Relaxed structures from a DFT study of N on Si's site in free-standing monolayer MoSi2N4

They can include metastable forms and reference structures, such as a clean host or a free molecule. Learned potentials proposed many of the starting structures, and made any amorphous part.

A slab (Mo36N145Si71, net moment 1 μB), relaxed in rev-vdW-DF2:
252
Lattice="17.4158 0 0 -8.7079 15.0825 0 0 0 23" pbc="T T F"
N 4.345 0.84 7.947
N 7.247 0.839 7.932
N 10.149 0.838 7.919
N 13.054 0.839 7.911
N 15.964 0.842 7.932
N -0.004 3.35 7.932
N 2.898 3.349 7.941
N 5.798 3.351 7.935
N 8.698 3.353 7.924
N 11.599 3.354 7.911
N 14.505 3.357 7.905
N -1.456 5.872 7.911
N 1.449 5.863 7.932
N 4.35 5.864 7.937
N 7.249 5.868 7.931
N 10.15 5.871 7.922
N 13.054 5.874 7.911
N -2.907 8.388 7.919
N -0.002 8.383 7.925
N 2.901 8.379 7.935
N 5.802 8.381 7.937
N 8.702 8.384 7.931
N 11.604 8.387 7.923
N -4.359 10.901 7.932
N -1.455 10.898 7.929
N 1.449 10.894 7.931
N 4.354 10.894 7.935
N 7.256 10.897 7.937
N 10.156 10.9 7.935
N -5.812 13.413 7.947
N -2.91 13.411 7.937
N -0.006 13.408 7.929
N 2.899 13.407 7.925
N 5.806 13.41 7.932
N 8.708 13.412 7.941
N 1.446 0.841 7.953
Si -0.005 1.679 8.449
Si 5.798 1.677 8.441
Si 8.7 1.677 8.426
Si 11.601 1.678 8.412
Si 14.505 1.68 8.407
Si -1.459 4.194 8.407
Si 1.447 4.187 8.435
Si 4.349 4.188 8.44
Si 7.249 4.191 8.431
Si 10.149 4.193 8.419
Si 13.052 4.196 8.404
Si -2.909 6.711 8.412
Si -0.004 6.706 8.421
Si 2.9 6.702 8.436
Si 5.8 6.705 8.437
Si 8.7 6.708 8.429
Si 11.602 6.71 8.419
Si -4.359 9.224 8.426
Si -1.455 9.221 8.425
Si 1.449 9.218 8.432
Si 4.352 9.218 8.438
Si 7.253 9.221 8.437
Si 10.154 9.223 8.431
Si -5.81 11.736 8.44
Si -2.907 11.735 8.434
Si -0.003 11.733 8.431
Si 2.901 11.732 8.432
Si 5.805 11.734 8.436
Si 8.706 11.736 8.44
Si -4.359 14.248 8.448
Si -1.457 14.246 8.434
Si 1.446 14.245 8.425
Si 4.35 14.247 8.421
Si 7.256 14.249 8.435
Si 2.897 1.677 8.454
Si -7.26 14.249 8.454
N 14.498 1.681 10.148
N -1.463 4.2 10.148
N 13.044 4.2 10.147
N -0.006 1.679 10.199
N 2.891 1.675 10.2
N 5.798 1.675 10.183
N 8.702 1.676 10.169
N 11.598 1.677 10.156
N 1.447 4.178 10.179
N 4.347 4.184 10.183
N 7.247 4.192 10.174
N 10.146 4.194 10.162
N -2.91 6.714 10.156
N -0.002 6.704 10.165
N 2.899 6.7 10.18
N 5.797 6.705 10.181
N 8.697 6.71 10.173
N 11.6 6.713 10.162
N -4.357 9.222 10.169
N -1.452 9.219 10.169
N 1.452 9.216 10.175
N 4.352 9.218 10.183
N 7.251 9.223 10.181
N 10.152 9.224 10.174
N -5.808 11.737 10.183
N -2.903 11.732 10.177
N 0.001 11.73 10.174
N 2.904 11.731 10.175
N 5.807 11.735 10.18
N 8.709 11.74 10.183
N -4.357 14.246 10.19
N -1.453 14.244 10.177
N 1.45 14.244 10.169
N 4.352 14.246 10.165
N -7.262 14.255 10.2
N 7.264 14.254 10.179
Mo 2.901 0.001 11.445
Mo 5.807 -0.001 11.429
Mo 8.709 0.001 11.417
Mo 11.609 0.003 11.409
Mo 14.509 0.008 11.403
Mo 4.347 2.509 11.437
Mo 7.254 2.516 11.419
Mo 10.152 2.517 11.408
Mo 13.044 2.523 11.39
Mo 15.937 2.53 11.396
Mo -0.009 5.028 11.403
Mo 2.896 5.022 11.424
Mo 5.798 5.027 11.426
Mo 8.699 5.032 11.415
Mo 11.597 5.035 11.401
Mo 14.496 5.038 11.39
Mo -1.455 7.541 11.409
Mo 1.447 7.538 11.419
Mo 4.347 7.541 11.43
Mo 7.249 7.546 11.425
Mo 10.151 7.547 11.415
Mo 13.055 7.546 11.408
Mo -2.903 10.054 11.417
Mo 0 10.053 11.418
Mo 2.901 10.056 11.423
Mo 5.802 10.061 11.43
Mo 8.705 10.061 11.426
Mo 11.608 10.056 11.419
Mo -7.256 12.577 11.437
Mo -4.352 12.568 11.429
Mo -1.449 12.568 11.422
Mo 1.453 12.569 11.418
Mo 4.355 12.574 11.419
Mo 7.258 12.577 11.424
Mo -0.003 0.011 11.454
Mo 1.441 2.511 11.454
N 14.485 1.698 12.621
N -1.485 4.203 12.621
N 13.046 4.199 12.638
N -0.073 1.718 12.746
N 2.9 1.668 12.696
N 5.815 1.677 12.669
N 8.713 1.678 12.66
N 11.61 1.682 12.65
N 1.441 4.186 12.654
N 4.349 4.187 12.674
N 7.254 4.192 12.665
N 10.153 4.194 12.653
N -2.908 6.7 12.65
N -0.008 6.694 12.655
N 2.889 6.693 12.673
N 5.798 6.704 12.673
N 8.702 6.707 12.663
N 11.603 6.706 12.653
N -4.354 9.212 12.66
N -1.45 9.21 12.66
N 1.449 9.213 12.665
N 4.349 9.22 12.675
N 7.253 9.223 12.673
N 10.156 9.218 12.665
N -5.801 11.722 12.669
N -2.897 11.725 12.668
N 0.005 11.728 12.665
N 2.905 11.735 12.665
N 5.807 11.748 12.673
N 8.707 11.737 12.674
N -4.345 14.24 12.68
N -1.443 14.243 12.668
N 1.458 14.247 12.66
N -7.251 14.251 12.696
N 4.358 14.256 12.655
N 7.254 14.256 12.654
N -0.229 1.808 14.159
Si 5.831 1.667 14.415
Si 8.725 1.674 14.404
Si 11.622 1.683 14.395
Si 14.508 1.727 14.35
Si 1.439 4.077 14.383
Si -1.498 4.169 14.35
Si 4.347 4.169 14.42
Si 7.254 4.189 14.41
Si 10.149 4.195 14.397
Si 13.032 4.207 14.38
Si -2.903 6.689 14.395
Si 0.002 6.666 14.397
Si 2.885 6.662 14.421
Si 5.796 6.7 14.418
Si 8.7 6.708 14.408
Si 11.601 6.71 14.397
Si -4.344 9.203 14.404
Si -1.439 9.199 14.405
Si 1.457 9.201 14.41
Si 4.355 9.216 14.42
Si 7.255 9.226 14.418
Si 10.158 9.22 14.41
Si -5.785 11.713 14.415
Si -2.885 11.717 14.414
Si 0.016 11.721 14.409
Si 2.92 11.734 14.41
Si 8.723 11.747 14.42
Si 5.833 11.767 14.42
Si -4.333 14.233 14.432
Si -1.431 14.236 14.414
Si 1.473 14.243 14.405
Si 4.387 14.262 14.397
Si 7.348 14.312 14.382
Si 2.908 1.615 14.471
Si -7.201 14.271 14.471
N 16.085 1.012 14.737
N -0.09 3.161 14.737
N 4.418 0.823 14.92
N 7.288 0.831 14.909
N 10.182 0.839 14.902
N 13.096 0.858 14.892
N 2.905 3.321 14.914
N 5.812 3.346 14.912
N 8.709 3.352 14.904
N 11.601 3.358 14.894
N 14.475 3.374 14.879
N -1.451 5.826 14.892
N 1.422 5.777 14.901
N 4.348 5.85 14.918
N 7.253 5.866 14.911
N 10.154 5.868 14.901
N 13.052 5.871 14.894
N 0.008 8.347 14.902
N -2.892 8.359 14.902
N 2.901 8.353 14.912
N 5.805 8.379 14.918
N 8.706 8.382 14.911
N 11.611 8.378 14.904
N -4.332 10.869 14.909
N -1.431 10.874 14.908
N 1.469 10.883 14.907
N 4.375 10.907 14.912
N 7.267 10.906 14.918
N 10.167 10.89 14.912
N -5.761 13.359 14.92
N -2.872 13.389 14.915
N 0.026 13.399 14.908
N 2.935 13.416 14.902
N 8.735 13.42 14.914
N 5.867 13.476 14.901
N 1.631 0.734 15.095

A slab (Mo36N145Si71, charge -1), relaxed in rev-vdW-DF2:
252
Lattice="17.4158 0 0 -8.7079 15.0825 0 0 0 23" pbc="T T F"
N 13.05 0.837 7.847
N 11.595 3.355 7.845
N 14.503 3.358 7.841
N -1.457 5.876 7.847
N 13.052 5.877 7.845
N 1.445 0.842 7.907
N 4.34 0.841 7.902
N 7.242 0.839 7.878
N 10.145 0.837 7.858
N 15.963 0.843 7.877
N 2.895 3.347 7.896
N -0.005 3.35 7.877
N 5.794 3.351 7.883
N 8.693 3.353 7.864
N 1.448 5.862 7.881
N 4.347 5.863 7.886
N 7.246 5.869 7.874
N 10.147 5.872 7.86
N -2.909 8.392 7.858
N -0.003 8.384 7.869
N 2.9 8.378 7.883
N 5.801 8.382 7.883
N 8.7 8.387 7.874
N 11.602 8.391 7.864
N -4.362 10.905 7.878
N -1.458 10.9 7.874
N 1.448 10.895 7.877
N 4.354 10.895 7.883
N 7.256 10.9 7.886
N 10.154 10.903 7.883
N -5.815 13.417 7.902
N -2.914 13.413 7.887
N -0.01 13.408 7.874
N 2.897 13.407 7.869
N 5.806 13.412 7.881
N 8.708 13.415 7.896
Si 13.049 4.197 8.346
Si -0.007 1.68 8.408
Si 2.893 1.677 8.423
Si 5.794 1.677 8.399
Si 8.696 1.677 8.374
Si 11.598 1.677 8.356
Si 14.502 1.68 8.353
Si -1.461 4.197 8.353
Si 1.444 4.186 8.397
Si 4.345 4.187 8.4
Si 7.245 4.191 8.381
Si 10.146 4.194 8.363
Si -2.91 6.713 8.356
Si -0.006 6.706 8.373
Si 2.897 6.701 8.392
Si 5.797 6.705 8.39
Si 8.698 6.709 8.377
Si 11.6 6.713 8.363
Si -4.361 9.227 8.374
Si -1.456 9.223 8.375
Si 1.448 9.219 8.385
Si 4.351 9.219 8.393
Si 7.251 9.223 8.39
Si 10.152 9.226 8.381
Si -5.812 11.74 8.399
Si -2.909 11.738 8.389
Si -0.005 11.734 8.383
Si 2.9 11.733 8.385
Si 5.804 11.737 8.392
Si 8.706 11.74 8.4
Si -4.363 14.25 8.411
Si -1.461 14.247 8.389
Si 1.444 14.246 8.375
Si 4.349 14.248 8.373
Si -7.262 14.253 8.423
Si 7.256 14.252 8.397
N 5.794 1.675 10.138
N 8.699 1.675 10.114
N 11.593 1.675 10.095
N 14.487 1.676 10.087
N -1.465 4.213 10.087
N 1.444 4.176 10.136
N 4.343 4.181 10.14
N 7.243 4.193 10.121
N 10.142 4.196 10.102
N 13.039 4.203 10.083
N -2.911 6.719 10.095
N -0.003 6.706 10.113
N 2.897 6.698 10.133
N 5.794 6.705 10.131
N 8.693 6.712 10.117
N 11.597 6.716 10.102
N -4.358 9.225 10.114
N -1.452 9.221 10.116
N 1.451 9.216 10.125
N 4.351 9.219 10.134
N 7.249 9.226 10.131
N 10.15 9.227 10.121
N -5.81 11.741 10.138
N -2.904 11.734 10.129
N 0 11.731 10.124
N 2.903 11.731 10.125
N 5.807 11.738 10.133
N 8.71 11.745 10.14
N -4.36 14.248 10.15
N -1.455 14.244 10.129
N 1.448 14.243 10.116
N 4.35 14.246 10.113
N 7.265 14.258 10.136
N -0.007 1.68 10.151
N 2.887 1.673 10.165
N -7.262 14.259 10.165
Mo 10.15 2.518 11.349
Mo 13.038 2.526 11.326
Mo 15.926 2.536 11.322
Mo 11.594 5.037 11.34
Mo 14.491 5.042 11.326
Mo 13.054 7.547 11.349
Mo -0.004 0.019 11.419
Mo 2.898 0.002 11.415
Mo 5.806 -0.001 11.385
Mo 8.708 0.001 11.366
Mo 11.607 0.004 11.356
Mo 14.506 0.01 11.354
Mo 1.433 2.508 11.419
Mo 4.342 2.506 11.399
Mo 7.254 2.516 11.366
Mo -0.013 5.029 11.354
Mo 2.892 5.019 11.381
Mo 5.795 5.026 11.377
Mo 8.697 5.033 11.358
Mo -1.457 7.542 11.356
Mo 1.445 7.538 11.37
Mo 4.345 7.541 11.381
Mo 7.247 7.547 11.373
Mo 10.149 7.548 11.358
Mo -2.903 10.055 11.366
Mo 0 10.054 11.368
Mo 2.901 10.056 11.374
Mo 5.801 10.063 11.381
Mo 8.704 10.064 11.377
Mo 11.607 10.057 11.366
Mo -7.256 12.582 11.399
Mo -4.353 12.569 11.385
Mo -1.449 12.568 11.374
Mo 1.453 12.57 11.368
Mo 4.354 12.576 11.37
Mo 7.259 12.582 11.381
N 5.823 1.68 12.619
N 8.716 1.68 12.605
N 11.607 1.686 12.592
N 14.473 1.708 12.561
N -1.499 4.209 12.561
N 1.438 4.185 12.614
N 4.348 4.187 12.629
N 7.256 4.193 12.612
N 10.152 4.196 12.594
N 13.041 4.202 12.575
N -2.913 6.702 12.592
N -0.01 6.695 12.605
N 2.888 6.694 12.626
N 5.798 6.704 12.623
N 8.701 6.707 12.608
N 11.601 6.706 12.594
N -4.354 9.208 12.605
N -1.451 9.21 12.609
N 1.449 9.213 12.616
N 4.348 9.22 12.626
N 7.252 9.223 12.623
N 10.156 9.216 12.612
N -5.8 11.714 12.619
N -2.895 11.722 12.62
N 0.006 11.727 12.615
N 2.905 11.735 12.616
N 5.806 11.749 12.626
N 8.707 11.737 12.629
N -4.342 14.238 12.642
N -1.44 14.242 12.62
N 1.458 14.248 12.609
N 4.356 14.257 12.605
N 7.254 14.259 12.614
N 2.897 1.664 12.674
N -0.136 1.754 12.686
N -7.249 14.256 12.674
N -0.257 1.824 14.095
Si 8.733 1.674 14.348
Si 11.625 1.683 14.335
Si 14.511 1.722 14.291
Si -1.493 4.169 14.291
Si 10.152 4.195 14.336
Si 13.036 4.205 14.317
Si -2.902 6.687 14.335
Si 0.003 6.659 14.347
Si 11.602 6.707 14.336
Si -4.34 9.196 14.348
Si 4.394 14.264 14.347
Si 5.847 1.665 14.365
Si 1.43 4.054 14.351
Si 4.344 4.159 14.376
Si 7.256 4.189 14.355
Si 2.882 6.654 14.373
Si 5.795 6.698 14.367
Si 8.7 6.708 14.351
Si -1.436 9.195 14.352
Si 1.459 9.198 14.359
Si 4.356 9.216 14.37
Si 7.256 9.229 14.367
Si 10.159 9.218 14.355
Si -5.775 11.7 14.365
Si -2.881 11.714 14.366
Si 0.02 11.719 14.359
Si 2.923 11.734 14.359
Si 5.838 11.773 14.373
Si 8.73 11.755 14.376
Si -4.332 14.232 14.402
Si -1.426 14.234 14.366
Si 1.478 14.243 14.352
Si 7.363 14.33 14.351
Si 2.907 1.583 14.475
Si -7.174 14.288 14.475
N 16.057 1.011 14.689
N -0.103 3.185 14.689
N 13.088 0.86 14.839
N 11.601 3.359 14.836
N 14.471 3.376 14.82
N -1.457 5.832 14.839
N 10.154 5.868 14.845
N 13.051 5.87 14.836
N 4.461 0.82 14.881
N 7.307 0.83 14.861
N 10.187 0.838 14.851
N 2.912 3.316 14.88
N 5.821 3.347 14.863
N 8.714 3.353 14.85
N 1.423 5.775 14.857
N 4.35 5.847 14.872
N 7.255 5.866 14.861
N 0.011 8.345 14.855
N -2.889 8.355 14.851
N 2.903 8.351 14.866
N 5.807 8.378 14.87
N 8.707 8.38 14.861
N 11.613 8.374 14.85
N -4.322 10.853 14.861
N -1.426 10.87 14.861
N 1.473 10.88 14.861
N 4.378 10.907 14.866
N 7.27 10.905 14.872
N 10.171 10.882 14.863
N -5.736 13.323 14.881
N -2.86 13.382 14.873
N 0.033 13.396 14.861
N 2.938 13.415 14.855
N 8.743 13.417 14.88
N 5.869 13.477 14.857
N 1.733 0.675 15.159

A slab (Mo36N145Si71, charge -2, net moment 1 μB), relaxed in rev-vdW-DF2:
252
Lattice="17.4158 0 0 -8.7079 15.0825 0 0 0 23" pbc="T T F"
N 4.354 0.839 7.831
N 7.257 0.84 7.827
N 10.163 0.841 7.829
N 13.068 0.843 7.846
N 0.001 3.352 7.832
N 2.907 3.353 7.818
N 5.807 3.352 7.819
N 8.708 3.353 7.818
N 11.611 3.352 7.821
N 14.513 3.351 7.831
N -1.451 5.871 7.815
N 1.454 5.878 7.801
N 4.357 5.871 7.816
N 7.258 5.87 7.816
N 10.159 5.87 7.817
N 13.061 5.869 7.818
N -2.904 8.389 7.82
N 0.001 8.393 7.817
N 2.907 8.394 7.817
N 5.809 8.389 7.825
N 8.708 8.388 7.825
N 11.609 8.388 7.824
N -4.36 10.905 7.839
N -1.453 10.904 7.83
N 1.456 10.906 7.83
N 4.363 10.909 7.838
N 7.262 10.907 7.847
N 10.156 10.906 7.845
N -2.908 13.414 7.84
N 0.002 13.414 7.833
N 2.912 13.417 7.843
N 1.448 0.844 7.862
N 15.969 0.845 7.864
N -5.815 13.42 7.864
N 5.818 13.422 7.866
N 8.709 13.421 7.873
Si 5.805 1.677 8.345
Si 8.709 1.678 8.339
Si 11.614 1.679 8.349
Si -1.451 4.194 8.339
Si 1.455 4.199 8.321
Si 4.357 4.192 8.335
Si 7.257 4.192 8.332
Si 10.159 4.192 8.332
Si 13.062 4.191 8.338
Si -2.903 6.71 8.331
Si 0.002 6.712 8.325
Si 2.905 6.714 8.325
Si 5.807 6.71 8.334
Si 8.708 6.709 8.333
Si 11.61 6.709 8.333
Si -4.356 9.226 8.342
Si -1.452 9.226 8.338
Si 1.454 9.228 8.337
Si 4.359 9.229 8.341
Si 7.26 9.228 8.347
Si 10.158 9.227 8.345
Si 0.001 11.74 8.347
Si 0.001 1.684 8.385
Si 2.906 1.68 8.353
Si 14.517 1.681 8.372
Si -5.81 11.743 8.368
Si -2.906 11.74 8.353
Si 2.909 11.742 8.353
Si 5.813 11.745 8.369
Si 8.71 11.745 8.376
Si -1.453 14.25 8.35
Si -7.26 14.258 8.399
Si -4.358 14.253 8.368
Si 1.455 14.25 8.351
Si 4.362 14.254 8.373
Si 7.264 14.259 8.401
N 1.462 4.221 10.05
N -0.003 1.686 10.123
N 2.917 1.67 10.086
N 5.803 1.673 10.081
N 8.708 1.673 10.075
N 11.612 1.673 10.085
N 14.517 1.677 10.108
N -1.456 4.195 10.072
N 4.362 4.189 10.071
N 7.257 4.192 10.068
N 10.157 4.19 10.068
N 13.056 4.186 10.073
N -2.906 6.711 10.067
N 0 6.717 10.062
N 2.908 6.722 10.062
N 5.809 6.71 10.07
N 8.708 6.709 10.07
N 11.608 6.707 10.07
N -4.355 9.223 10.078
N -1.452 9.224 10.076
N 1.453 9.227 10.075
N 4.358 9.23 10.078
N 7.26 9.228 10.083
N 10.157 9.226 10.082
N -5.814 11.744 10.103
N -2.906 11.736 10.089
N 0.001 11.735 10.084
N 2.908 11.739 10.09
N 5.815 11.747 10.104
N 8.711 11.752 10.113
N -4.361 14.25 10.104
N -1.453 14.245 10.087
N 1.455 14.245 10.088
N -7.27 14.268 10.139
N 4.365 14.252 10.108
N 7.278 14.27 10.14
Mo 5.803 0.002 11.338
Mo 8.708 0 11.33
Mo 11.613 0.002 11.341
Mo 1.476 2.549 11.29
Mo 4.354 2.513 11.336
Mo 7.257 2.516 11.317
Mo 10.157 2.515 11.319
Mo 13.061 2.514 11.337
Mo 0.003 5.043 11.302
Mo 2.916 5.047 11.303
Mo 5.807 5.03 11.316
Mo 8.706 5.03 11.314
Mo 11.606 5.029 11.315
Mo 14.503 5.035 11.309
Mo -4.356 7.543 11.318
Mo -1.452 7.545 11.316
Mo 1.453 7.549 11.315
Mo 7.258 7.546 11.319
Mo 10.158 7.544 11.319
Mo 4.358 7.55 11.316
Mo -5.807 10.056 11.329
Mo -2.903 10.057 11.328
Mo 0 10.058 11.325
Mo 2.905 10.06 11.328
Mo 5.809 10.062 11.332
Mo 8.709 10.064 11.337
Mo -4.356 12.572 11.344
Mo -1.452 12.57 11.334
Mo 1.453 12.571 11.334
Mo 4.358 12.575 11.347
Mo 0.01 0.033 11.42
Mo 2.897 0.011 11.368
Mo 14.524 0.011 11.372
Mo -1.456 2.538 11.359
Mo -7.258 12.588 11.373
Mo 7.263 12.587 11.368
N -1.476 4.224 12.545
N 1.482 4.23 12.52
N 2.889 1.689 12.595
N 5.817 1.685 12.567
N 8.705 1.68 12.565
N 11.597 1.683 12.572
N 14.505 1.688 12.607
N 4.357 4.198 12.566
N 7.258 4.193 12.56
N 10.153 4.193 12.56
N 13.051 4.198 12.563
N -2.905 6.703 12.562
N 0 6.704 12.557
N 2.909 6.712 12.558
N 5.807 6.706 12.561
N 8.707 6.703 12.562
N 11.608 6.702 12.561
N -4.353 9.209 12.569
N -1.451 9.214 12.569
N 1.451 9.216 12.569
N 4.355 9.216 12.57
N 7.258 9.214 12.573
N 10.16 9.211 12.573
N -5.8 11.714 12.583
N -2.901 11.727 12.581
N 0 11.728 12.577
N 2.901 11.728 12.582
N 5.805 11.723 12.588
N 8.709 11.728 12.601
N -4.351 14.243 12.595
N -1.45 14.244 12.579
N 1.448 14.245 12.58
N 4.351 14.246 12.599
N 7.26 14.257 12.636
N 0.045 1.863 12.658
N -7.251 14.266 12.656
N 0.533 2.241 13.896
Si 5.795 1.667 14.315
Si 8.698 1.67 14.309
Si 11.594 1.666 14.318
Si -1.502 4.143 14.277
Si 1.479 4.142 14.27
Si 4.348 4.169 14.318
Si 7.251 4.185 14.302
Si 10.15 4.185 14.302
Si 13.049 4.17 14.309
Si -2.898 6.676 14.308
Si 0.004 6.665 14.302
Si 2.901 6.686 14.304
Si 5.802 6.696 14.303
Si 8.705 6.698 14.304
Si 11.61 6.693 14.304
Si -4.345 9.193 14.312
Si -1.448 9.199 14.313
Si 1.449 9.201 14.313
Si 4.349 9.206 14.313
Si 7.255 9.213 14.317
Si 10.158 9.209 14.316
Si -5.793 11.699 14.329
Si -2.904 11.724 14.327
Si -0.002 11.721 14.32
Si 2.902 11.724 14.327
Si 5.802 11.724 14.337
Si -1.459 14.239 14.325
Si 1.45 14.237 14.325
Si 2.781 1.63 14.402
Si 14.549 1.612 14.402
Si 8.706 11.742 14.351
Si 4.368 14.244 14.357
Si -4.378 14.252 14.356
Si 7.258 14.315 14.435
Si -7.242 14.264 14.468
N -0.019 3.337 14.653
N 4.381 0.848 14.807
N 7.259 0.834 14.818
N 10.137 0.833 14.821
N 12.999 0.835 14.834
N 14.476 3.345 14.819
N 2.92 3.357 14.84
N 5.814 3.351 14.812
N 8.702 3.35 14.811
N 11.588 3.35 14.813
N -1.45 5.829 14.808
N 1.459 5.841 14.795
N 4.358 5.86 14.809
N 7.256 5.862 14.81
N 10.155 5.861 14.811
N 13.055 5.855 14.811
N -2.895 8.352 14.817
N 0 8.352 14.813
N 2.9 8.363 14.816
N 5.803 8.368 14.817
N 8.706 8.367 14.819
N 11.612 8.364 14.817
N -4.337 10.852 14.827
N -1.448 10.875 14.825
N 1.447 10.876 14.825
N 4.344 10.869 14.828
N 7.253 10.872 14.833
N 10.161 10.868 14.83
N -5.766 13.322 14.842
N -2.898 13.395 14.831
N -0.004 13.396 14.827
N 2.892 13.394 14.834
N 5.784 13.36 14.848
N 8.701 13.378 14.872
N 15.812 0.765 15.004
N 1.714 0.631 15.199
